Relaxed structures from a DFT study of the gas-phase ligand exchange Pt(MeCp)(CH3)3 + AlCl3 → Pt(MeCp)(CH3)2Cl + Al(CH3)Cl2

They can include metastable forms and fragments. Learned potentials proposed many of the starting structures.

A free molecule (8 C, 1 Cl, 13 H and 1 Pt atoms, singlet), relaxed in ωB97X-D3(BJ):
23
pbc="F F F"
Pt -0.357 0.089 0.474
C -0.192 -1.263 2.01
H -0.382 -0.765 2.968
H -0.901 -2.093 1.872
H 0.838 -1.649 2.008
C -2.235 0.376 1.247
H -2.859 -0.512 1.069
H -2.672 1.25 0.742
H -2.175 0.582 2.322
C 2.566 1.023 -1.027
H 2.47 1.829 -0.282
H 3.319 0.309 -0.665
H 2.925 1.462 -1.971
C 1.244 0.349 -1.23
C 0.015 1.024 -1.623
H -0.078 2.09 -1.828
C -1.014 0.067 -1.695
H -2.056 0.258 -1.951
C -0.477 -1.203 -1.259
H -1.005 -2.156 -1.264
C 0.948 -1.015 -1.063
H 1.656 -1.786 -0.759
Cl 0.424 1.735 1.904

The products' complex (1 Al, 9 C, 3 Cl, 16 H and 1 Pt atoms, singlet), relaxed in ωB97X-D3(BJ):
30
pbc="F F F"
Pt -0.268 0.82 0.385
C 1.387 -1.128 -4.368
H 1.474 -2.124 -4.834
H 0.849 -0.477 -5.077
H 2.407 -0.728 -4.246
C 1.728 0.847 0.873
H 2.08 -0.19 0.797
H 1.861 1.231 1.895
H 2.29 1.472 0.169
C -0.064 2.869 0.412
H 0.077 3.222 1.443
H -0.981 3.305 -0.009
H 0.793 3.18 -0.198
C 0.289 -1.657 2.566
H -0.191 -2.299 3.322
H 1.002 -0.999 3.082
H 0.84 -2.298 1.864
C -0.753 -0.865 1.843
C -1.395 -1.209 0.644
H -1.198 -2.096 0.045
C -2.38 -0.185 0.324
H -3.013 -0.194 -0.563
C -2.342 0.796 1.319
H -2.942 1.705 1.361
C -1.244 0.46 2.219
H -0.987 0.988 3.137
Al 0.461 -1.242 -2.671
Cl 1.463 -2.297 -1.089
Cl -1.607 -1.82 -2.735
Cl 0.363 0.917 -1.906

The reactants' complex (1 Al, 9 C, 3 Cl, 16 H and 1 Pt atoms, singlet), relaxed in ωB97X-D3(BJ):
30
pbc="F F F"
Pt 0.46 0.405 0.202
C -0.4 1.554 -1.267
H -1.272 1.011 -1.66
H -0.724 2.513 -0.835
H 0.291 1.763 -2.096
C 2.032 1.725 0.086
H 2.223 2.051 -0.946
H 2.941 1.243 0.478
H 1.804 2.613 0.695
C 1.369 -0.611 -1.334
H 0.705 -0.619 -2.227
H 2.293 -0.161 -1.724
H 1.716 -1.602 -0.965
C -2.85 0.483 0.822
H -2.873 1.543 0.533
H -3.624 0.322 1.589
H -3.106 -0.125 -0.057
C -1.505 0.097 1.359
C -0.881 -1.17 1.222
H -1.305 -2.033 0.712
C 0.384 -1.136 1.92
H 1.08 -1.969 2.009
C 0.536 0.155 2.476
H 1.391 0.508 3.052
C -0.606 0.946 2.097
H -0.804 1.974 2.397
Al 0.331 -2.593 -2.042
Cl -1.668 -1.974 -2.263
Cl 1.42 -2.979 -3.788
Cl 0.643 -3.933 -0.445
